Relaxed crystal structures

PbBi2MgO8 (Imm2), relaxed in r2SCAN:
{"group": "Imm2", "cell": {"a": 6.953, "b": 6.849, "c": 6.622}, "sites": [["Mg", "2a", 0, 0, 0], ["Bi", "2a", 0, 0, 0.4928], ["Pb", "2b", 0, 0.5, 0.2565], ["Bi", "2b", 0, 0.5, 0.7363], ["O", "4c", 0.2986, 0, 0.0054], ["O", "4c", 0.3088, 0, 0.4898], ["O", "4d", 0, 0.1899, 0.2481], ["O", "4d", 0, 0.1894, 0.7451]]}

CaBi2SnO8 (P2), relaxed in r2SCAN:
{"group": "P2", "cell": {"a": 5.007, "b": 5.85, "c": 5.433, "beta": 92.25}, "sites": [["Bi", "1a", 0, 0.17, 0], ["Bi", "1b", 0, 0.8137, 0.5], ["Ca", "1c", 0.5, 0.6828, 0], ["Sn", "1d", 0.5, 0.3239, 0.5], ["O", "2e", 0.2675, 0.38, 0.1804], ["O", "2e", 0.2673, 0.5818, 0.6503], ["O", "2e", 0.2506, 0.0949, 0.6805], ["O", "2e", 0.2003, 0.8985, 0.1892]]}

CaPbBi2O8 (P2), relaxed in r2SCAN:
{"group": "P2", "cell": {"a": 5.111, "b": 5.934, "c": 5.446, "beta": 88.62}, "sites": [["Bi", "1a", 0, 0.178, 0], ["Ca", "1b", 0, 0.8032, 0.5], ["Pb", "1c", 0.5, 0.6984, 0], ["Bi", "1d", 0.5, 0.3317, 0.5], ["O", "2e", 0.2415, 0.4074, 0.1909], ["O", "2e", 0.3001, 0.5907, 0.6896], ["O", "2e", 0.2446, 0.1117, 0.6791], ["O", "2e", 0.2258, 0.9241, 0.1617]]}

PbBi2MgO8 (P-1), relaxed in r2SCAN:
{"group": "P-1", "cell": {"a": 5.921, "b": 4.904, "c": 5.908, "alpha": 91.3, "beta": 112.28, "gamma": 88.83}, "sites": [["Mg", "1a", 0, 0, 0], ["Bi", "1f", 0.5, 0, 0.5], ["Pb", "1e", 0.5, 0.5, 0], ["Bi", "1g", 0, 0.5, 0.5], ["O", "2i", 0.1486, 0.3065, 0.8355], ["O", "2i", 0.6592, 0.2952, 0.3533], ["O", "2i", 0.6563, 0.1855, 0.8429], ["O", "2i", 0.1579, 0.2025, 0.3412]]}

CaPbSb2O8 (P-1), relaxed in r2SCAN:
{"group": "P-1", "cell": {"a": 5.701, "b": 4.899, "c": 5.859, "alpha": 92.12, "beta": 109.48, "gamma": 89.09}, "sites": [["Ca", "1a", 0, 0, 0], ["Sb", "1f", 0.5, 0, 0.5], ["Pb", "1e", 0.5, 0.5, 0], ["Sb", "1g", 0, 0.5, 0.5], ["O", "2i", 0.1249, 0.3594, 0.828], ["O", "2i", 0.6789, 0.2755, 0.3665], ["O", "2i", 0.618, 0.1746, 0.8219], ["O", "2i", 0.1872, 0.2157, 0.3769]]}

CaPbSb2O8 (Imm2), relaxed in r2SCAN:
{"group": "Imm2", "cell": {"a": 6.955, "b": 6.738, "c": 6.632}, "sites": [["Ca", "2a", 0, 0, 0], ["Sb", "2a", 0, 0, 0.4988], ["Pb", "2b", 0, 0.5, 0.2662], ["Sb", "2b", 0, 0.5, 0.7412], ["O", "4c", 0.3118, 0, 0.0263], ["O", "4c", 0.3104, 0, 0.4829], ["O", "4d", 0, 0.1906, 0.2793], ["O", "4d", 0, 0.1961, 0.7219]]}

SrPbSb2O8 (P-1), relaxed in r2SCAN:
{"group": "P-1", "cell": {"a": 5.705, "b": 4.988, "c": 5.943, "alpha": 93.32, "beta": 107.69, "gamma": 89.07}, "sites": [["Sr", "1a", 0, 0, 0], ["Sb", "1f", 0.5, 0, 0.5], ["Pb", "1e", 0.5, 0.5, 0], ["Sb", "1g", 0, 0.5, 0.5], ["O", "2i", 0.1198, 0.3883, 0.8276], ["O", "2i", 0.6861, 0.267, 0.3725], ["O", "2i", 0.6027, 0.175, 0.8173], ["O", "2i", 0.1985, 0.2195, 0.3881]]}

CaBi2SnO8 (C2/m), relaxed in r2SCAN:
{"group": "C2/m", "cell": {"a": 9.707, "b": 6.764, "c": 4.954, "beta": 87.5}, "sites": [["Ca", "2a", 0, 0, 0], ["Sn", "2b", 0, 0.5, 0], ["Bi", "4f", 0.25, 0.25, 0.5], ["O", "4i", 0.1482, 0, 0.3491], ["O", "4i", 0.656, 0, 0.2865], ["O", "8j", 0.0995, 0.2725, 0.8033]]}

CaBi2SnO8 (P-1), relaxed in r2SCAN:
{"group": "P-1", "cell": {"a": 5.978, "b": 4.971, "c": 5.915, "alpha": 91.58, "beta": 111.39, "gamma": 88.64}, "sites": [["Ca", "1a", 0, 0, 0], ["Bi", "1f", 0.5, 0, 0.5], ["Sn", "1e", 0.5, 0.5, 0], ["Bi", "1g", 0, 0.5, 0.5], ["O", "2i", 0.1575, 0.3447, 0.8472], ["O", "2i", 0.6559, 0.287, 0.3368], ["O", "2i", 0.6321, 0.2089, 0.8284], ["O", "2i", 0.1688, 0.2023, 0.3656]]}

CaPb(AsO4)2 (I-4m2), relaxed in r2SCAN:
{"group": "I-4m2", "cell": {"a": 7.091, "c": 6.206}, "sites": [["Ca", "2a", 0, 0, 0], ["Pb", "2c", 0, 0.5, 0.25], ["As", "2b", 0, 0, 0.5], ["As", "2d", 0, 0.5, 0.75], ["O", "8i", 0.1832, 0, 0.6749], ["O", "8i", 0.3229, 0, 0.0669]]}

PbBi2MgO8 (P2), relaxed in r2SCAN:
{"group": "P2", "cell": {"a": 4.909, "b": 5.89, "c": 5.337, "beta": 90}, "sites": [["Bi", "1a", 0, 0.178, 0], ["Mg", "1b", 0, 0.8457, 0.5], ["Pb", "1c", 0.5, 0.7125, 0], ["Bi", "1d", 0.5, 0.3598, 0.5], ["O", "2e", 0.2584, 0.4143, 0.172], ["O", "2e", 0.273, 0.6228, 0.6718], ["O", "2e", 0.2413, 0.1241, 0.674], ["O", "2e", 0.217, 0.923, 0.1859]]}

PbBi2MgO8 (P-421m), relaxed in r2SCAN:
{"group": "P-42_1m", "cell": {"a": 4.873, "c": 13.213}, "sites": [["Bi", "2c", 0, 0.5, 0.0604], ["Bi", "2c", 0, 0.5, 0.306], ["Pb", "2c", 0, 0.5, 0.569], ["Mg", "2c", 0, 0.5, 0.8149], ["O", "4e", 0.3071, 0.8071, 0.0623], ["O", "4e", 0.3028, 0.8028, 0.3058], ["O", "4e", 0.3107, 0.8107, 0.5654], ["O", "4e", 0.3031, 0.8031, 0.8164]]}
